Relaxed surfaces of Ti3GeN2 (P63/mmc)

Miller indices refer to the conventional cell with roughly a = 3.0 Å, c = 17.8 Å. A slab's termination, or an adsorbate's site, needn't be the most stable one. Unless it was free, the lattice is the bulk crystal's, which may come from another functional.

A (10-10) slab (8 Ge, 16 N and 24 Ti atoms), relaxed in PBEsol with the first 24 atoms held:
48
Lattice="2.9755 0 0 0 17.8015 0 0 0 27.5844" pbc="T T F"
N 1.488 1.222 11.645
N 1.488 7.679 11.645
Ti 1.488 11.28 11.645
Ti 1.488 15.422 11.645
Ti 0 0 12.504
Ge 0 4.45 12.504
Ti 0 8.901 12.504
Ge 0 13.351 12.504
Ti 1.488 2.379 13.363
Ti 1.488 6.522 13.363
N 1.488 10.123 13.363
N 1.488 16.579 13.363
N 0 1.222 14.222
N 0 7.679 14.222
Ti 0 11.28 14.222
Ti 0 15.422 14.222
Ti 1.488 0 15.081
Ge 1.488 4.45 15.081
Ti 1.488 8.901 15.081
Ge 1.488 13.351 15.081
Ti 0 2.379 15.94
Ti 0 6.522 15.94
N 0 10.123 15.94
N 0 16.579 15.94
Ge 0 4.45 7.422
Ti 1.488 2.367 8.378
Ti 1.488 6.534 8.378
N 0 1.16 9.024
N 0 7.74 9.024
Ge 1.488 4.45 9.935
Ti 1.488 0.05 10.026
Ti 1.488 8.851 10.026
Ti 0 2.377 10.813
Ti 0 6.524 10.813
N 0 10.185 10.753
N 0 16.517 10.753
N 1.488 1.284 16.831
N 1.488 7.617 16.831
Ti 1.488 11.277 16.771
Ti 1.488 15.425 16.771
Ti 0 8.95 17.559
Ge 0 13.351 17.649
Ti 0 17.752 17.559
N 1.488 10.061 18.56
N 1.488 16.641 18.56
Ti 0 11.267 19.206
Ti 0 15.435 19.206
Ge 1.488 13.351 20.162

A (10-11) slab (10 Ge, 20 N and 30 Ti atoms), relaxed in PBEsol with the first 33 atoms held:
60
Lattice="2.9755 0 0 1.4878 17.987 0 0 0 30.1301" pbc="T T F"
N 2.976 9.526 11.563
Ti 1.488 17.249 11.813
N 1.488 6.984 12.063
Ge 2.976 3.666 12.451
N 2.976 15.916 12.488
Ti 1.488 10.548 12.579
Ti 1.488 1.493 13.004
Ti 2.976 8.071 13.088
Ti 1.488 14.648 13.172
Ti 1.488 5.593 13.597
N 2.976 0.225 13.688
Ge 2.976 12.475 13.726
N 1.488 9.157 14.113
Ti 2.976 16.88 14.363
N 2.976 6.615 14.613
Ge 1.488 3.297 15.001
N 1.488 15.547 15.038
Ti 2.976 10.179 15.129
Ti 2.976 1.124 15.554
Ti 1.488 7.701 15.638
Ti 2.976 14.279 15.723
Ti 2.976 5.224 16.148
N 2.976 17.843 16.239
Ge 1.488 12.106 16.276
N 2.976 8.788 16.664
Ti 1.488 16.51 16.914
N 1.488 6.246 17.164
Ge 2.976 2.928 17.551
N 2.976 15.178 17.589
Ti 1.488 9.81 17.679
Ti 1.488 0.755 18.105
Ti 2.976 7.332 18.189
Ti 1.488 13.91 18.273
Ge 2.976 4.412 7.407
Ti 1.488 2.217 8.059
N 2.976 0.942 8.526
Ti 1.488 6.327 8.663
Ti 2.976 17.698 9.356
N 2.976 7.415 9.479
Ge 1.488 4.041 9.895
N 1.488 16.275 9.88
Ti 2.976 1.873 10.487
Ti 1.488 8.373 10.632
Ti 2.976 15.119 10.621
N 1.488 0.597 11.148
Ti 2.976 5.949 11.077
Ge 1.488 12.848 11.055
Ti 1.488 4.924 18.7
N 1.488 17.536 18.83
Ge 2.976 11.722 18.9
N 1.488 8.434 19.198
Ti 2.976 16.107 19.362
N 2.976 5.83 19.738
Ti 2.976 9.479 20.209
N 1.488 14.868 20.209
Ti 1.488 7.04 20.631
Ti 2.976 13.594 20.671
Ge 1.488 11.459 21.726
N 2.976 7.993 21.786
Ti 1.488 9.051 22.547

A (20-21) slab (16 Ge, 32 N and 48 Ti atoms), relaxed in PBEsol with the first 49 atoms held:
96
Lattice="2.9755 0 0 1.4878 35.6961 0 0 0 28.4721" pbc="T T F"
N 2.976 16.288 11.652
Ge 1.488 30.885 11.848
N 1.488 7.349 11.867
Ti 2.976 19.88 11.912
Ti 1.488 10.94 12.127
Ti 2.976 24.012 12.211
Ti 1.488 35.324 12.169
Ti 1.488 15.072 12.426
Ge 2.976 4.067 12.49
N 2.976 27.603 12.471
N 1.488 18.664 12.686
Ti 2.976 8.505 12.812
N 2.976 34.043 12.938
Ge 2.976 12.944 13.133
Ti 1.488 1.939 13.197
N 1.488 25.104 13.152
Ti 1.488 28.695 13.412
Ti 1.488 6.07 13.497
Ti 2.976 17.383 13.454
Ti 1.488 32.827 13.711
N 1.488 9.662 13.757
Ge 2.976 21.822 13.775
N 2.976 0.723 13.971
Ti 2.976 26.26 14.097
N 1.488 16.102 14.223
N 2.976 7.163 14.437
Ge 2.976 30.699 14.418
Ti 1.488 19.694 14.483
Ti 2.976 10.754 14.697
Ti 2.976 35.138 14.739
Ti 1.488 23.826 14.782
Ti 2.976 14.886 14.996
N 1.488 27.417 15.042
Ge 1.488 3.881 15.06
N 2.976 18.478 15.256
Ti 1.488 8.319 15.382
N 1.488 33.857 15.508
Ge 1.488 12.758 15.703
N 2.976 24.918 15.722
Ti 2.976 1.753 15.768
Ti 1.488 17.197 16.024
Ti 2.976 28.509 15.982
Ti 2.976 5.884 16.067
N 2.976 9.476 16.327
Ge 1.488 21.636 16.346
Ti 2.976 32.641 16.281
N 1.488 0.537 16.541
Ti 1.488 26.074 16.667
N 2.976 15.916 16.793
Ge 2.976 4.448 7.421
Ti 1.488 2.302 8.221
Ti 1.488 6.45 8.526
Ge 2.976 22.195 8.685
N 2.976 1.056 8.774
N 2.976 7.604 9.258
Ti 1.488 20.047 9.487
Ti 2.976 35.581 9.688
Ti 1.488 24.206 9.797
Ge 1.488 4.257 9.928
N 2.976 18.8 10.05
Ti 1.488 8.637 10.338
N 1.488 34.197 10.318
N 2.976 25.356 10.531
Ti 2.976 2.126 10.654
Ti 2.976 6.26 10.953
Ti 1.488 17.633 10.985
N 2.976 9.914 11.159
Ge 1.488 22.009 11.193
Ti 2.976 33.1 11.15
N 1.488 0.904 11.406
Ti 1.488 26.389 11.623
N 1.488 6.911 17.035
Ti 2.976 19.44 17.04
Ge 1.488 30.504 17.06
Ti 1.488 10.565 17.241
Ti 1.488 34.886 17.21
Ti 2.976 23.708 17.345
Ti 1.488 14.697 17.54
N 2.976 27.249 17.591
Ti 2.976 8.188 17.856
N 1.488 18.322 17.87
N 2.976 33.721 18.151
Ge 2.976 12.566 18.266
N 1.488 24.687 18.317
Ti 2.976 16.944 18.502
Ti 1.488 28.363 18.535
Ti 1.488 32.483 18.7
N 1.488 9.222 18.935
Ti 2.976 25.96 19.123
N 1.488 15.769 19.419
Ti 2.976 10.376 19.668
Ge 2.976 30.439 19.911
Ti 2.976 14.522 19.973
N 1.488 26.985 20.207
Ge 1.488 12.378 20.776
Ti 2.976 28.095 20.894

A (10-12) slab (10 Ge, 20 N and 30 Ti atoms), relaxed in PBEsol:
60
Lattice="2.9755 0 0 0 18.5325 0 0 0 29.2245" pbc="T T F"
Ti 1.488 5.94 7.546
Ge 1.488 3.476 8.05
N 0 6.858 8.452
Ti 0 1.298 8.878
N 1.488 18.519 9.165
Ti 1.488 7.64 9.721
Ti 0 5.196 9.842
Ti 0 17.199 9.819
N 1.488 15.717 10.127
N 0 8.703 10.735
Ge 1.488 12.144 10.71
Ti 0 14.466 10.662
Ge 0 2.85 10.902
N 1.488 6.1 10.989
Ti 1.488 0.631 11.239
N 0 17.824 11.73
Ti 1.488 9.575 11.77
Ti 0 7.06 12.159
Ti 1.488 16.424 12.21
Ti 1.488 4.571 12.337
N 0 14.997 12.598
Ti 1.488 13.642 13.109
N 1.488 8.061 13.23
Ge 0 11.407 13.169
Ge 1.488 2.131 13.453
N 0 5.419 13.496
Ti 0 18.451 13.683
N 1.488 17.1 14.181
Ti 0 8.924 14.375
Ti 1.488 6.4 14.612
Ti 0 15.666 14.612
Ti 0 3.876 14.849
N 1.488 14.232 15.043
Ti 0 12.882 15.542
N 0 7.381 15.729
Ge 1.488 10.669 15.771
N 1.488 4.738 15.994
Ge 0 1.393 16.055
Ti 1.488 17.69 16.116
N 0 16.335 16.627
Ti 1.488 8.228 16.888
Ti 1.488 14.909 17.015
Ti 0 5.74 17.065
Ti 1.488 3.224 17.455
N 0 13.508 17.495
Ti 1.488 12.168 17.985
N 1.488 6.7 18.236
Ge 0 9.95 18.323
Ge 1.488 0.655 18.514
N 0 4.096 18.489
Ti 0 16.866 18.562
N 1.488 15.615 19.097
Ti 0 7.604 19.383
Ti 0 14.134 19.405
Ti 1.488 5.16 19.504
N 1.488 12.813 20.059
Ti 0 11.501 20.347
N 0 5.942 20.772
Ge 1.488 9.323 21.174
Ti 1.488 6.86 21.678
